Relaxed structures from a DFT study of N on O's site in amorphous In-Ga-Zn oxide (In:Ga:Zn = 5:1:3)

They can include metastable forms and reference structures, such as a clean host or a free molecule. Learned potentials proposed many of the starting structures, and made any amorphous part.

A periodic cell (Ga8In40NO95Zn24, charge -1), relaxed in HSE06:
168
Lattice="12.9606 0 0 0 12.9606 0 0 0 12.9606" pbc="T T T"
O 10.508 2.226 0.05
In 6.548 4.028 0.437
O 2.066 4.782 0.444
In 2.284 6.939 0.427
Zn 8.059 11.755 0.419
In 11.499 0.345 0.454
O 4.488 10.361 0.607
Zn 11.257 3.91 0.736
O 8.976 9.986 0.744
O 6.717 7.69 0.84
O 0.436 0.995 0.882
Ga 3.641 3.514 0.896
O 4.745 5.059 0.897
O 10.536 5.768 1.054
O 6.478 12.733 1.206
O 5.319 2.452 1.3
O 9.853 12.386 1.324
Zn 0.853 11.803 1.442
O 11.712 9.024 1.573
Zn 3.024 9.54 1.729
O 2.679 12.633 1.73
O 0.704 6.747 1.798
Ga 10.416 10.515 1.943
Zn 11.726 7.046 2.001
O 3.525 7.541 2.059
O 12.411 3.703 2.231
O 7.289 4.87 2.233
Zn 5.389 11.306 2.229
Zn 1.723 1.348 2.33
In 1.136 4.746 2.325
In 5.458 6.427 2.297
In 7.873 8.8 2.389
O 2.713 3.1 2.491
Zn 9.206 5.462 2.477
Zn 9.447 0.706 2.706
O 1.469 10.331 2.663
O 12.007 11.382 2.729
In 6.016 1.196 2.809
O 11.234 1.339 3.113
O 7.975 1.767 3.314
N 9.467 9.826 3.395
O 3.998 10.217 3.359
O 6.734 10.427 3.353
O 8.79 7.038 3.476
In 12.79 9.404 3.537
Ga 11.589 3.012 3.71
Zn 7.307 3.648 3.734
O 6.219 7.743 3.678
In 2.781 11.903 3.745
O 4.939 12.745 3.761
O 10.091 4.116 3.864
In 2.675 7.175 3.924
O 11.722 7.471 3.945
O 1.118 0.479 3.994
O 4.427 5.653 4.109
O 1.712 5.346 4.18
In 3.874 3.666 4.27
In 11.754 12.619 4.328
O 5.677 2.68 4.36
O 9.642 12.635 4.51
In 5.315 9.373 4.686
In 8.322 10.985 4.72
In 10.011 8.352 4.777
O 1.155 8.225 4.861
Zn 8.472 1.044 5.186
O 12.706 2.951 5.178
In 7.468 6.859 5.191
O 11.613 9.898 5.296
O 7.48 4.72 5.376
Ga 0.884 1.49 5.536
O 2.408 2.906 5.461
O 3.82 8.061 5.508
O 7.917 8.966 5.56
Zn 12.623 7.13 5.671
O 3.148 12.285 5.737
In 9.572 4.552 5.778
In 5.194 12.55 5.875
O 7.324 12.552 5.877
In 1.121 4.505 5.996
O 12.445 0.233 6.157
O 9.467 6.69 6.23
In 4.438 6.13 6.321
O 8.575 2.488 6.369
O 12.267 5.428 6.451
O 5.464 10.476 6.497
O 4.615 4.078 6.628
In 6.474 3.119 6.698
O 1.229 10.498 6.702
In 2.107 8.549 6.789
O 2.378 6.203 6.863
O 6.216 6.951 6.859
Ga 12.454 9.98 6.905
O 5.195 1.344 7.092
Zn 3.496 2.437 7.138
O 1.755 1.339 7.205
Zn 7.205 9.603 7.223
O 12.922 8.225 7.431
O 8.782 10.692 7.48
In 1.956 12.217 7.479
O 9.959 4.357 7.776
Zn 8.04 12.435 7.786
Zn 11.638 12.928 7.912
O 1.138 4.077 8.225
O 11.568 10.943 8.169
In 12.004 4.522 8.33
In 9.26 2.431 8.426
In 9.577 6.494 8.363
O 9.718 0.378 8.547
O 3.093 8.927 8.545
In 4.678 10.258 8.642
O 3.658 12.033 8.631
O 7.162 2.904 8.706
O 10.387 8.365 8.729
Ga 9.986 10.138 8.707
O 11.854 2.516 8.906
In 2.34 5.738 8.905
O 6.402 9.156 8.893
In 6.268 7.125 8.963
O 6.532 12.309 8.987
O 0.456 12.886 8.992
In 1.093 2.012 9.071
O 4.41 6.22 9.145
In 4.91 0.641 9.166
O 3.423 2.14 9.235
O 7.868 5.871 9.302
O 11.256 6.001 9.609
In 12.345 7.999 9.563
O 1.258 7.144 9.92
In 7.432 4.047 10.432
O 9.803 10.634 10.448
O 9.415 2.924 10.475
O 0.443 9.814 10.503
Zn 9.83 12.557 10.458
In 2.37 8.797 10.595
Zn 3.837 3.19 10.788
O 2.732 4.847 10.758
O 4.092 10.046 10.836
In 0.171 11.873 10.793
Zn 6.863 11.876 10.824
In 11.492 2.537 11.006
Ga 4.454 5.933 11.016
O 0.721 2.478 11.076
O 11.501 0.348 11.218
O 5.419 4.36 11.184
O 6.113 7.21 11.167
O 5.137 0.036 11.314
O 1.995 12.529 11.57
Zn 1.089 4.316 11.746
O 9.116 7.589 11.737
O 11.99 7.776 11.661
O 8.373 12.872 11.713
In 10.716 6.215 11.831
Zn 8.911 9.541 11.771
O 12.007 4.476 11.918
O 3.66 7.369 11.878
O 7.017 10.275 11.861
Zn 8.826 1.772 12.067
O 7.077 2.482 12.121
In 5.412 8.981 12.184
In 3.715 11.693 12.154
O 7.982 5.093 12.266
Ga 7.56 6.865 12.287
Zn 1.702 1.301 12.378
O 3.321 2.365 12.474
In 12.757 9.312 12.723
Zn 5.811 1.117 12.773
O 1.835 8.962 12.882
O 12.578 11.388 12.87
